Relaxed structures from a DFT study of an ordered alloy with Al on 1 of 4 Ga sites in GaAs (F-43m); neutral Ga3AlAs4 cell of symmetry P-43m, in tension along [111]

They can include metastable forms, forms that only their symmetry keeps from distorting, and reference structures, such as a clean host or a free molecule. Many lattices were held, and may come from another functional.

The crystal with its guest (Ga3AlAs4), relaxed in r2SCAN with its tensile strain held at 1% and its other strains free:
{"group": "R3m", "cell": {"a": 8.007, "c": 9.922}, "sites": [["Al", "3a", 0, 0, 0.0005], ["As", "3a", 0, 0, 0.2491], ["As", "9b", 0.1669, 0.3338, 0.5829], ["Ga", "9b", 0.1667, 0.3334, 0.3338]]}

The crystal with its guest (Ga3AlAs4), relaxed in r2SCAN with its tensile strain held at 2.5% and its other strains free:
{"group": "R3m", "cell": {"a": 7.988, "c": 10.069}, "sites": [["Al", "3a", 0, 0, 0.0011], ["As", "3a", 0, 0, 0.2484], ["As", "9b", 0.1669, 0.3338, 0.5823], ["Ga", "9b", 0.0001, 0.5, 0.0012]]}

The crystal with its guest (Ga3AlAs4), relaxed in r2SCAN with its tensile strain held at 5% and its other strains free:
{"group": "R3m", "cell": {"a": 7.959, "c": 10.315}, "sites": [["Al", "3a", 0, 0, 0.0023], ["As", "3a", 0, 0, 0.2479], ["As", "9b", 0.167, 0.3341, 0.5814], ["Ga", "9b", 0.1667, 0.3334, 0.3352]]}

The crystal with its guest (Ga3AlAs4), relaxed in r2SCAN with its tensile strain held at 7.5% and its other strains free:
{"group": "R3m", "cell": {"a": 7.94, "c": 10.561}, "sites": [["Al", "3a", 0, 0, 0.0033], ["As", "3a", 0, 0, 0.2475], ["As", "9b", 0.1672, 0.3344, 0.581], ["Ga", "9b", 0.1669, 0.3338, 0.3354]]}

The crystal with its guest (Ga3AlAs4), relaxed in r2SCAN with its tensile strain held at 10% and its other strains free:
{"group": "R3m", "cell": {"a": 7.922, "c": 10.806}, "sites": [["Al", "3a", 0, 0, 0.0042], ["As", "3a", 0, 0, 0.2478], ["As", "9b", 0.1675, 0.3349, 0.581], ["Ga", "9b", 0.1671, 0.3342, 0.335]]}

The crystal with its guest (Ga3AlAs4), relaxed in r2SCAN with its tensile strain held at 12.5% and its other strains free:
{"group": "R3m", "cell": {"a": 7.911, "c": 11.052}, "sites": [["Al", "3a", 0, 0, 0.0047], ["As", "3a", 0, 0, 0.248], ["As", "9b", 0.1677, 0.3353, 0.5816], ["Ga", "9b", 0.1672, 0.3343, 0.3342]]}

The crystal with its guest (Ga3AlAs4), relaxed in r2SCAN with its tensile strain held at 17.5% and its other strains free:
{"group": "R3m", "cell": {"a": 7.907, "c": 11.543}, "sites": [["Al", "3a", 0, 0, 0.0078], ["As", "3a", 0, 0, 0.2505], ["As", "9b", 0.1691, 0.3382, 0.585], ["Ga", "9b", 0.1685, 0.337, 0.3289]]}

The crystal with its guest (Ga3AlAs4), relaxed in r2SCAN with its tensile strain held at 15% and its other strains free:
{"group": "R3m", "cell": {"a": 7.905, "c": 11.297}, "sites": [["Al", "3a", 0, 0, 0.0051], ["As", "3a", 0, 0, 0.2486], ["As", "9b", 0.168, 0.336, 0.5828], ["Ga", "9b", 0.1674, 0.3348, 0.3326]]}

The crystal with its guest (Ga3AlAs4), relaxed in r2SCAN with its tensile strain held at 16.88% and its other strains free:
{"group": "R3m", "cell": {"a": 7.905, "c": 11.482}, "sites": [["Al", "3a", 0, 0, 0.006], ["As", "3a", 0, 0, 0.2498], ["As", "9b", 0.1685, 0.337, 0.5841], ["Ga", "9b", 0.1679, 0.3359, 0.3306]]}

The crystal with its guest (Ga3AlAs4), relaxed in r2SCAN with its tensile strain held at 16.25% and its other strains free:
{"group": "R3m", "cell": {"a": 7.905, "c": 11.42}, "sites": [["Al", "3a", 0, 0, 0.0068], ["As", "3a", 0, 0, 0.2495], ["As", "9b", 0.1686, 0.3372, 0.5837], ["Ga", "9b", 0.168, 0.3361, 0.3309]]}

The crystal with its guest (Ga3AlAs4), relaxed in PBEsol with its tensile strain held at 1% and its other strains free:
{"group": "R3m", "cell": {"a": 7.997, "c": 9.911}, "sites": [["Al", "3a", 0, 0, 0.0007], ["As", "3a", 0, 0, 0.2495], ["As", "9b", 0.1668, 0.3335, 0.5828], ["Ga", "9b", 0.1667, 0.3334, 0.3338]]}

The crystal with its guest (Ga3AlAs4), relaxed in PBEsol with its tensile strain held at 2.5% and its other strains free:
{"group": "R3m", "cell": {"a": 7.976, "c": 10.059}, "sites": [["Al", "3a", 0, 0, 0.0017], ["As", "3a", 0, 0, 0.249], ["As", "9b", 0.1668, 0.3337, 0.582], ["Ga", "9b", 0.1668, 0.3335, 0.3344]]}

The crystal with its guest (Ga3AlAs4), relaxed in PBEsol with its tensile strain held at 5% and its other strains free:
{"group": "R3m", "cell": {"a": 7.947, "c": 10.304}, "sites": [["Al", "3a", 0, 0, 0.0031], ["As", "3a", 0, 0, 0.2485], ["As", "9b", 0.167, 0.334, 0.581], ["Ga", "9b", 0.1669, 0.3339, 0.3351]]}

The crystal with its guest (Ga3AlAs4), relaxed in PBEsol with its tensile strain held at 7.5% and its other strains free:
{"group": "R3m", "cell": {"a": 7.918, "c": 10.549}, "sites": [["Al", "3a", 0, 0, 0.0039], ["As", "3a", 0, 0, 0.2477], ["As", "9b", 0.1672, 0.3343, 0.5805], ["Ga", "9b", 0.167, 0.334, 0.3356]]}

The crystal with its guest (Ga3AlAs4), relaxed in PBEsol with its tensile strain held at 10% and its other strains free:
{"group": "R3m", "cell": {"a": 7.902, "c": 10.795}, "sites": [["Al", "3a", 0, 0, 0.0045], ["As", "3a", 0, 0, 0.2476], ["As", "9b", 0.1673, 0.3346, 0.5803], ["Ga", "9b", 0.1671, 0.3342, 0.3357]]}

The crystal with its guest (Ga3AlAs4), relaxed in PBEsol with its tensile strain held at 12.5% and its other strains free:
{"group": "R3m", "cell": {"a": 7.889, "c": 11.04}, "sites": [["Al", "3a", 0, 0, 0.0052], ["As", "3a", 0, 0, 0.2481], ["As", "9b", 0.1675, 0.3351, 0.5806], ["Ga", "9b", 0.1673, 0.3345, 0.335]]}

The crystal with its guest (Ga3AlAs4), relaxed in PBEsol with its tensile strain held at 15% and its other strains free:
{"group": "R3m", "cell": {"a": 7.882, "c": 11.285}, "sites": [["Al", "3a", 0, 0, 0.0061], ["As", "3a", 0, 0, 0.2489], ["As", "9b", 0.168, 0.336, 0.5814], ["Ga", "9b", 0.1677, 0.3353, 0.3336]]}

The crystal with its guest (Ga3AlAs4), relaxed in PBEsol with its tensile strain held at 17.5% and its other strains free:
{"group": "R3m", "cell": {"a": 7.882, "c": 11.531}, "sites": [["Al", "3a", 0, 0, 0.0077], ["As", "3a", 0, 0, 0.2499], ["As", "9b", 0.1688, 0.3376, 0.5832], ["Ga", "9b", 0.1682, 0.3364, 0.3309]]}

The crystal with its guest (Ga3AlAs4), relaxed in PBEsol with its tensile strain held at 20% and its other strains free:
{"group": "R3m", "cell": {"a": 7.886, "c": 11.776}, "sites": [["Al", "3a", 0, 0, 0.0152], ["As", "3a", 0, 0, 0.2506], ["As", "9b", 0.1713, 0.3426, 0.5868], ["Ga", "9b", 0.1698, 0.3395, 0.3246]]}

The crystal with its guest (Ga3AlAs4), relaxed in PBEsol with its tensile strain held at 16% and its other strains free:
{"group": "R3m", "cell": {"a": 7.881, "c": 11.383}, "sites": [["Al", "3a", 0, 0, 0.0072], ["As", "3a", 0, 0, 0.2492], ["As", "9b", 0.1685, 0.3369, 0.5822], ["Ga", "9b", 0.168, 0.3359, 0.3324]]}

The crystal with its guest (Ga3AlAs4), relaxed in RPBE with its tensile strain held at 1% and its other strains free:
{"group": "R3m", "cell": {"a": 8.183, "c": 10.138}, "sites": [["Al", "3a", 0, 0, 0.0005], ["As", "3a", 0, 0, 0.2485], ["As", "9b", 0.1674, 0.3348, 0.5832], ["Ga", "9b", 0.1667, 0.3334, 0.3338]]}

The crystal with its guest (Ga3AlAs4), relaxed in RPBE with its tensile strain held at 2.5% and its other strains free:
{"group": "R3m", "cell": {"a": 8.165, "c": 10.289}, "sites": [["Al", "3a", 0, 0, 0.0012], ["As", "3a", 0, 0, 0.2479], ["As", "9b", 0.1675, 0.3349, 0.5826], ["Ga", "9b", 0.1667, 0.3334, 0.3343]]}

The crystal with its guest (Ga3AlAs4), relaxed in RPBE with its tensile strain held at 5% and its other strains free:
{"group": "R3m", "cell": {"a": 8.141, "c": 10.54}, "sites": [["Al", "3a", 0, 0, 0.002], ["As", "3a", 0, 0, 0.2472], ["As", "9b", 0.1675, 0.335, 0.582], ["Ga", "9b", 0.1667, 0.3334, 0.335]]}

The crystal with its guest (Ga3AlAs4), relaxed in RPBE with its tensile strain held at 7.5% and its other strains free:
{"group": "R3m", "cell": {"a": 8.123, "c": 10.791}, "sites": [["Al", "3a", 0, 0, 0.0029], ["As", "3a", 0, 0, 0.247], ["As", "9b", 0.1677, 0.3354, 0.5816], ["Ga", "9b", 0.1668, 0.3337, 0.3351]]}

The crystal with its guest (Ga3AlAs4), relaxed in RPBE with its tensile strain held at 10% and its other strains free:
{"group": "R3m", "cell": {"a": 8.108, "c": 11.042}, "sites": [["Al", "3a", 0, 0, 0.0037], ["As", "3a", 0, 0, 0.2472], ["As", "9b", 0.168, 0.336, 0.5819], ["Ga", "9b", 0.1671, 0.3342, 0.3345]]}

The crystal with its guest (Ga3AlAs4), relaxed in RPBE with its tensile strain held at 12.5% and its other strains free:
{"group": "R3m", "cell": {"a": 8.098, "c": 11.293}, "sites": [["Al", "3a", 0, 0, 0.0047], ["As", "3a", 0, 0, 0.2477], ["As", "9b", 0.1684, 0.3367, 0.5827], ["Ga", "9b", 0.1674, 0.3348, 0.3332]]}

The crystal with its guest (Ga3AlAs4), relaxed in RPBE with its tensile strain held at 17.5% and its other strains free:
{"group": "R3m", "cell": {"a": 8.097, "c": 11.795}, "sites": [["Al", "3a", 0, 0, 0.0117], ["As", "3a", 0, 0, 0.2494], ["As", "9b", 0.1707, 0.3415, 0.5877], ["Ga", "9b", 0.1689, 0.3379, 0.3252]]}

The crystal with its guest (Ga3AlAs4), relaxed in RPBE with its tensile strain held at 16.25% and its other strains free:
{"group": "R3m", "cell": {"a": 8.094, "c": 11.669}, "sites": [["Al", "3a", 0, 0, 0.0071], ["As", "3a", 0, 0, 0.2492], ["As", "9b", 0.1694, 0.3388, 0.5855], ["Ga", "9b", 0.1681, 0.3362, 0.329]]}

The crystal with its guest (Ga3AlAs4), relaxed in RPBE with its tensile strain held at 15% and its other strains free:
{"group": "R3m", "cell": {"a": 8.093, "c": 11.544}, "sites": [["Al", "3a", 0, 0, 0.0066], ["As", "3a", 0, 0, 0.2486], ["As", "9b", 0.1691, 0.3382, 0.5844], ["Ga", "9b", 0.1679, 0.3358, 0.3306]]}

The crystal with its guest (Ga3AlAs4), relaxed in RPBE with its tensile strain held at 14.15% and its other strains free:
{"group": "R3m", "cell": {"a": 8.095, "c": 11.458}, "sites": [["Al", "3a", 0, 0, 0.0064], ["As", "3a", 0, 0, 0.2482], ["As", "9b", 0.1689, 0.3378, 0.5837], ["Ga", "9b", 0.1678, 0.3357, 0.3314]]}

The crystal (GaAs), relaxed in PBEsol with its tensile strain held at 16.1% and its other strains free:
{"group": "R3m", "cell": {"a": 3.942, "c": 11.385}, "sites": [["As", "3a", 0, 0, 0.7508], ["Ga", "3a", 0, 0, 0.9992]]}

The crystal (GaAs), relaxed in RPBE with its tensile strain held at 14.08% and its other strains free:
{"group": "R3m", "cell": {"a": 4.058, "c": 11.472}, "sites": [["As", "3a", 0, 0, 0.2501], ["Ga", "3a", 0, 0, 0.9999]]}
